Relaxed surfaces of Sc2CF (I41/amd)

Miller indices refer to the conventional cell with roughly a = 4.5 Å, c = 9.5 Å. A slab's termination, or an adsorbate's site, needn't be the most stable one. Unless it was free, the lattice is the bulk crystal's, which may come from another functional.

A (100) slab with F8Sc4 beyond the crystal's formula (16 C, 24 F and 36 Sc atoms), relaxed in r2SCAN:
76
Lattice="9.2031 0 0 0 9.6484 0 0 0 26.4039" pbc="T T F"
F 4.28 4.671 7.52
F 0.202 5.16 7.458
F 2.103 6.897 7.456
F 7.225 7.384 7.506
Sc 2.288 4.751 7.603
Sc 0.014 7.308 7.592
Sc 4.645 5.038 9.546
Sc 6.857 7.018 9.533
F 6.851 0.187 9.726
C 2.297 4.797 9.711
Sc 9.159 4.969 9.665
Sc 2.344 7.104 9.664
C 0 7.267 9.699
F 4.639 2.26 9.757
F 9.12 2.383 9.839
Sc 2.27 2.544 9.838
C 6.886 4.794 9.822
C 4.62 7.266 9.839
Sc 0.029 9.525 9.819
F 2.388 0.019 9.856
Sc 6.893 2.629 9.884
Sc 4.614 9.43 9.898
C 2.304 2.424 12.043
C 6.891 2.439 12.049
Sc 2.319 4.657 12.045
F 4.592 4.817 12.008
F 0 4.863 12.017
F 2.288 7.235 12.006
F 6.922 7.196 12.026
Sc 9.184 7.406 12.023
C 9.202 9.634 12.025
Sc 2.296 0.186 12.08
Sc 6.91 0.195 12.057
Sc 0.003 2.222 12.067
Sc 4.593 2.222 12.071
Sc 6.873 4.686 12.074
Sc 4.633 7.38 12.093
C 4.612 9.63 12.064
Sc 6.931 2.55 14.33
Sc 0.008 5.015 14.333
Sc 4.599 5.015 14.336
Sc 6.894 7.041 14.347
Sc 2.306 7.051 14.324
C 9.193 7.255 14.34
Sc 9.172 9.505 14.311
F 2.314 0.001 14.397
F 6.883 0.04 14.378
F 0.009 2.419 14.395
F 4.602 2.373 14.387
Sc 2.282 2.579 14.359
C 2.297 4.812 14.36
C 6.914 4.797 14.355
C 4.603 7.25 14.379
Sc 4.621 9.478 14.381
Sc 6.911 4.608 16.52
F 2.213 7.217 16.548
Sc 9.191 7.454 16.505
C 6.918 2.442 16.582
Sc 2.332 4.692 16.566
F 4.684 4.854 16.565
F 9.166 4.977 16.647
Sc 4.573 7.359 16.585
C 9.184 9.619 16.565
Sc 2.257 0.133 16.74
Sc 4.645 2.268 16.739
C 2.304 2.439 16.693
F 6.953 7.05 16.678
C 4.602 9.618 16.705
Sc 6.948 0.218 16.871
Sc 9.16 2.198 16.858
Sc 2.313 2.485 18.801
Sc 4.587 9.576 18.812
F 2.499 0.34 18.948
F 4.399 2.077 18.946
F 0.322 2.565 18.884
F 6.58 9.501 18.898

A (100) slab with F4Sc8 beyond the crystal's formula (16 C, 20 F and 40 Sc atoms), relaxed in r2SCAN:
76
Lattice="9.2031 0 0 4.6016 9.6484 0 0 0 26.4039" pbc="T T F"
F 6.776 2.704 7.313
F 4.728 4.532 7.313
Sc 4.526 2.382 7.584
Sc 9.182 2.465 7.562
Sc 2.322 4.771 7.562
Sc 6.977 4.854 7.584
Sc 2.29 2.593 9.584
Sc 9.213 4.643 9.584
C 4.627 2.317 9.722
C 9.185 2.284 9.716
Sc 6.917 2.614 9.688
Sc 4.587 4.622 9.688
C 6.877 4.919 9.722
C 11.522 4.953 9.716
Sc 4.59 0.121 9.841
Sc 9.204 0.118 9.834
Sc 6.914 7.115 9.841
Sc 11.503 7.119 9.834
F 4.607 7.412 9.875
F 9.209 7.432 9.88
F 6.896 9.453 9.88
F 11.498 9.472 9.875
Sc 4.596 2.24 12.023
Sc 9.211 2.219 12.025
Sc 6.908 4.997 12.023
Sc 11.496 5.017 12.025
C 4.599 0.005 12.068
F 2.294 2.243 12.069
F 6.907 2.262 12.051
F 4.597 4.974 12.051
F 9.21 4.993 12.069
C 6.905 7.231 12.068
C 11.503 7.246 12.064
Sc 4.603 7.419 12.089
Sc 9.202 7.422 12.09
Sc 6.903 9.463 12.09
Sc 11.502 9.466 12.089
C 4.602 9.639 12.064
F 2.308 0.169 14.335
C 4.601 2.422 14.34
C 9.205 2.407 14.336
Sc 2.3 2.598 14.314
Sc 6.904 2.595 14.314
Sc 4.6 4.642 14.314
Sc 9.204 4.638 14.314
C 6.903 4.815 14.34
C 11.502 4.829 14.336
F 9.196 7.068 14.335
F 6.898 0.15 14.353
Sc 4.594 0.193 14.379
Sc 9.209 0.172 14.381
Sc 6.91 7.043 14.379
F 4.606 7.086 14.353
Sc 11.498 7.064 14.381
F 2.307 2.607 16.524
F 6.908 2.588 16.529
F 4.596 4.648 16.529
F 9.197 4.629 16.524
Sc 4.601 2.294 16.569
Sc 9.215 2.291 16.563
Sc 6.903 4.942 16.569
Sc 11.492 4.946 16.563
C 4.62 0.129 16.688
C 9.178 0.095 16.682
C 6.884 7.108 16.688
C 11.529 7.141 16.682
Sc 4.616 7.438 16.716
Sc 11.49 9.446 16.716
Sc 9.193 7.418 16.82
Sc 6.913 9.467 16.82
Sc 0.075 0.03 18.82
Sc 11.429 7.207 18.82
Sc 6.881 7.289 18.842
Sc 9.225 9.596 18.842
F 4.475 7.528 19.091
F 11.63 9.356 19.091

A (100) slab with F6Sc6 beyond the crystal's formula (16 C, 22 F and 38 Sc atoms), relaxed in r2SCAN:
76
Lattice="9.2031 0 0 0 9.6484 0 0 0 26.4039" pbc="T T F"
F 2.068 7.05 7.4
F 0.199 5.191 7.452
F 6.934 7.229 7.529
Sc 2.344 4.891 7.586
Sc 4.764 7.159 7.578
Sc 9.096 7.307 7.615
Sc 4.593 4.978 9.608
C 2.268 4.767 9.725
Sc 9.186 4.987 9.663
Sc 2.332 7.08 9.676
C 4.642 7.324 9.705
C 9.181 7.291 9.72
F 6.89 0.22 9.795
F 4.673 2.305 9.817
F 9.144 2.339 9.807
Sc 2.304 2.56 9.807
C 6.901 4.777 9.847
Sc 6.898 6.996 9.757
Sc 4.616 9.517 9.84
Sc 9.2 9.531 9.818
F 2.312 0.087 9.854
Sc 6.904 2.632 9.857
C 4.612 0.006 12.049
C 9.194 0 12.043
C 2.305 2.415 12.042
C 6.904 2.428 12.044
Sc 2.316 4.647 12.036
Sc 0.006 7.413 12.036
Sc 4.592 7.416 12.041
Sc 2.3 0.179 12.065
Sc 6.906 0.207 12.058
Sc 0.017 2.233 12.061
Sc 4.587 2.24 12.065
F 4.62 4.673 12.1
Sc 6.889 4.66 12.072
F 9.189 4.72 12.07
F 6.902 7.216 12.051
F 2.292 7.437 12.063
F 4.616 2.517 14.334
Sc 6.916 2.576 14.332
F 9.184 2.564 14.304
Sc 0.014 4.997 14.339
Sc 4.584 5.004 14.343
Sc 6.899 7.029 14.345
Sc 2.302 7.057 14.339
F 2.31 9.448 14.341
F 6.903 0.02 14.353
Sc 2.286 2.59 14.368
C 2.297 4.822 14.362
C 6.901 4.808 14.36
C 4.611 7.237 14.361
C 9.193 7.231 14.354
Sc 0.01 9.469 14.363
Sc 4.596 9.472 14.367
Sc 6.901 4.605 16.547
Sc 6.907 0.24 16.646
C 6.904 2.46 16.557
Sc 2.298 4.677 16.597
F 4.661 4.897 16.597
F 9.132 4.931 16.587
F 6.915 7.017 16.609
F 2.289 7.149 16.55
Sc 4.605 7.354 16.586
Sc 9.188 7.367 16.564
Sc 2.269 0.156 16.728
Sc 4.619 2.249 16.741
C 2.334 2.469 16.679
C 4.623 9.593 16.684
C 9.163 9.561 16.699
Sc 0.009 2.258 16.795
Sc 9.04 0.078 18.826
Sc 2.258 2.346 18.818
Sc 4.709 9.578 18.789
F 6.871 0.007 18.875
F 2.533 0.186 19.004
F 4.403 2.046 18.952

A (100) slab with F2Sc8 beyond the crystal's formula (16 C, 18 F and 40 Sc atoms), relaxed in r2SCAN:
74
Lattice="9.2031 0 0 4.6016 9.6484 0 0 0 26.4039" pbc="T T F"
F 6.902 2.583 7.312
Sc 2.301 4.779 7.533
Sc 4.633 2.423 7.561
Sc 9.172 2.423 7.561
Sc 6.902 4.798 7.569
Sc 2.301 2.59 9.555
Sc 4.599 4.64 9.583
Sc 9.206 4.64 9.583
C 4.62 2.29 9.718
C 9.184 2.29 9.718
Sc 6.902 2.626 9.689
C 6.902 4.93 9.729
C 11.504 4.945 9.702
Sc 4.594 0.122 9.845
Sc 9.21 0.122 9.845
Sc 6.902 7.105 9.843
Sc 11.504 7.109 9.834
F 4.604 7.426 9.875
F 9.2 7.426 9.875
F 6.902 9.449 9.869
F 11.504 9.469 9.862
Sc 4.594 2.234 12.024
Sc 9.21 2.234 12.024
F 6.902 2.301 12.048
Sc 6.902 4.995 12.025
Sc 11.504 5.008 12.023
F 2.301 2.314 12.059
F 4.592 4.94 12.064
F 9.213 4.94 12.064
C 6.902 7.23 12.066
C 11.504 7.239 12.058
Sc 4.602 7.418 12.088
Sc 9.203 7.418 12.088
Sc 6.902 9.46 12.089
Sc 11.504 9.461 12.086
C 4.604 9.646 12.068
C 9.201 9.646 12.068
F 2.301 0.098 14.344
C 4.599 2.415 14.336
C 9.205 2.415 14.336
Sc 2.301 2.601 14.315
Sc 6.902 2.599 14.318
Sc 4.601 4.643 14.316
Sc 9.203 4.643 14.316
C 6.902 4.822 14.345
C 11.504 4.83 14.338
F 4.612 7.121 14.34
F 9.193 7.121 14.34
F 6.902 0.112 14.356
Sc 4.594 0.178 14.379
Sc 9.21 0.178 14.379
Sc 6.902 7.053 14.381
Sc 11.504 7.066 14.378
F 2.301 2.612 16.535
F 6.902 2.592 16.542
F 4.599 4.634 16.529
F 9.206 4.634 16.529
Sc 4.594 2.29 16.559
Sc 9.21 2.29 16.559
Sc 6.902 4.951 16.57
Sc 11.504 4.955 16.561
C 4.62 0.122 16.685
C 9.184 0.122 16.685
C 6.902 7.116 16.702
C 11.504 7.13 16.675
Sc 11.504 9.434 16.715
Sc 4.604 7.421 16.821
Sc 9.2 7.421 16.821
Sc 6.902 9.47 16.848
Sc 11.504 7.263 18.835
Sc 9.234 9.638 18.843
Sc 13.773 9.638 18.843
Sc 6.902 7.282 18.871
F 11.504 9.478 19.092

A (100) slab (10 C, 10 F and 20 Sc atoms), relaxed in r2SCAN:
40
Lattice="4.6016 0 0 0 9.6484 0 0 0 24.1031" pbc="T T F"
Sc 2.301 0.197 7.421
Sc 0 2.215 7.421
C 0 0.018 7.52
C 2.301 2.394 7.52
Sc 2.301 4.524 7.525
F 0 4.619 7.509
F 2.301 7.442 7.509
Sc 0 7.536 7.525
F 0 2.419 9.724
C 2.301 4.803 9.713
Sc 0 5.018 9.731
Sc 2.301 7.042 9.731
C 0 7.258 9.713
F 2.301 9.642 9.724
Sc 2.301 2.561 9.79
Sc 0 9.5 9.79
Sc 2.301 0.186 12.052
Sc 0 2.226 12.052
C 2.301 2.429 12.052
Sc 2.301 4.663 12.052
F 0 4.795 12.052
F 2.301 7.265 12.052
Sc 0 7.397 12.052
C 0 9.632 12.052
Sc 2.301 2.561 14.313
Sc 0 9.5 14.313
F 0 2.419 14.38
C 2.301 4.803 14.39
Sc 0 5.018 14.372
Sc 2.301 7.042 14.372
C 0 7.258 14.39
F 2.301 9.642 14.38
C 0 0.018 16.583
C 2.301 2.394 16.583
Sc 2.301 4.524 16.578
F 0 4.619 16.594
F 2.301 7.442 16.594
Sc 0 7.536 16.578
Sc 2.301 0.197 16.682
Sc 0 2.215 16.682

A (100) slab with Sc4 beyond the crystal's formula (8 C, 8 F and 20 Sc atoms), relaxed in r2SCAN:
36
Lattice="4.6016 0 0 0 9.6484 0 0 0 26.4039" pbc="T T F"
F 2.301 7.081 7.307
Sc 2.301 4.896 7.558
Sc 0 7.251 7.575
Sc 0 5.013 9.581
C 2.301 4.747 9.701
Sc 2.301 7.144 9.661
C 0 7.351 9.693
Sc 2.301 2.527 9.838
Sc 0 9.564 9.84
F 0 2.288 9.879
Sc 2.301 4.671 12.029
F 0 4.852 12.05
Sc 0 7.43 12.01
C 0 0.011 12.098
Sc 2.301 0.165 12.07
Sc 0 2.216 12.078
C 2.301 2.437 12.055
F 2.301 7.165 12.057
F 2.301 0.071 14.347
C 2.301 4.799 14.349
Sc 0 5.02 14.326
Sc 2.301 7.072 14.334
C 0 7.225 14.306
F 0 2.384 14.354
Sc 2.301 2.566 14.375
Sc 0 9.454 14.394
F 0 4.949 16.525
Sc 2.301 4.709 16.566
Sc 0 7.321 16.564
Sc 2.301 0.092 16.743
C 2.301 2.49 16.703
C 0 9.534 16.711
Sc 0 2.223 16.823
Sc 2.301 2.34 18.846
Sc 0 9.634 18.829
F 2.301 0.155 19.097

A (100) slab with C4Sc8 beyond the crystal's formula (20 C, 16 F and 40 Sc atoms), relaxed in r2SCAN:
76
Lattice="9.2031 0 0 0 9.6484 0 0 0 24.1031" pbc="T T F"
F 4.679 5.006 7.318
Sc 2.314 0.162 7.408
Sc 6.892 0.244 7.427
F 6.934 7.032 7.384
C 9.18 0.002 7.506
Sc 0.015 2.226 7.478
Sc 4.589 2.204 7.477
C 2.295 2.421 7.493
C 6.906 2.426 7.502
F 9.15 4.727 7.476
Sc 4.563 7.427 7.544
Sc 0.032 7.487 7.521
C 4.628 9.602 7.482
Sc 2.321 4.628 7.559
Sc 6.884 4.587 7.588
F 0.002 2.352 9.725
C 2.291 4.82 9.742
C 6.913 4.83 9.732
Sc 0.014 5.011 9.74
Sc 6.906 7.041 9.735
Sc 2.301 7.069 9.707
C 4.621 7.242 9.739
C 9.19 7.246 9.721
F 6.935 9.644 9.714
F 2.268 0.011 9.777
Sc 2.41 2.55 9.761
Sc 6.797 2.549 9.778
Sc 4.59 4.975 9.752
Sc 0.005 9.478 9.764
Sc 4.599 9.518 9.758
Sc 4.612 2.231 12.014
Sc 9.194 2.221 12.038
Sc 2.305 4.644 12.041
Sc 6.898 4.652 12.046
F 9.199 4.818 12.043
F 6.902 7.152 12.021
C 0.006 9.643 12.035
C 4.588 9.61 12.049
Sc 2.31 0.191 12.065
Sc 6.892 0.181 12.089
C 2.294 2.418 12.069
C 6.916 2.45 12.054
F 4.602 4.908 12.082
F 2.305 7.243 12.06
Sc 4.606 7.408 12.057
Sc 9.199 7.417 12.062
F 0.033 2.401 14.326
Sc 6.905 2.543 14.345
Sc 2.296 2.583 14.339
Sc 4.707 9.511 14.325
Sc 9.094 9.511 14.342
F 2.299 0.06 14.378
F 4.569 2.417 14.389
C 2.314 4.814 14.382
C 6.882 4.818 14.364
Sc 0 4.991 14.396
Sc 4.598 5.02 14.368
Sc 2.287 7.05 14.363
Sc 6.913 7.085 14.351
C 0.009 7.24 14.361
C 4.591 7.231 14.371
Sc 9.183 7.433 16.544
Sc 4.62 7.474 16.515
Sc 2.286 0.187 16.625
Sc 6.915 0.208 16.626
C 2.324 2.41 16.597
C 6.876 2.458 16.621
Sc 2.269 4.574 16.582
Sc 6.941 4.633 16.559
F 2.354 7.334 16.628
C 0.006 9.639 16.61
C 4.598 9.634 16.602
Sc 4.611 2.168 16.676
Sc 9.19 2.25 16.696
F 4.57 5.028 16.719
F 6.825 7.055 16.786

A (100) slab with C4Sc8 beyond the crystal's formula (10 C, 6 F and 20 Sc atoms), relaxed in r2SCAN:
36
Lattice="4.6016 0 0 0 9.6484 0 0 0 24.1031" pbc="T T F"
Sc 2.301 0.199 7.401
F 0 4.674 7.431
C 0 0.006 7.507
Sc 0 2.244 7.465
C 2.301 2.418 7.513
Sc 0 7.492 7.499
Sc 2.301 4.596 7.568
C 2.301 4.816 9.72
Sc 0 4.968 9.734
Sc 2.301 7.062 9.688
C 0 7.242 9.719
F 2.301 9.639 9.737
Sc 2.301 2.527 9.778
Sc 0 9.519 9.752
Sc 0 2.225 12.017
Sc 2.301 4.649 12.047
F 2.301 7.115 12.037
C 0 9.618 12.029
Sc 2.301 0.187 12.086
C 2.301 2.442 12.075
F 0 4.946 12.066
Sc 0 7.412 12.056
Sc 0 9.533 14.325
F 0 2.421 14.366
Sc 2.301 2.541 14.351
C 2.301 4.818 14.384
Sc 0 4.999 14.415
Sc 2.301 7.092 14.369
C 0 7.244 14.383
Sc 0 7.465 16.536
Sc 2.301 0.169 16.638
C 2.301 2.406 16.596
Sc 2.301 4.569 16.604
C 0 9.643 16.59
Sc 0 2.213 16.702
F 2.301 7.386 16.672
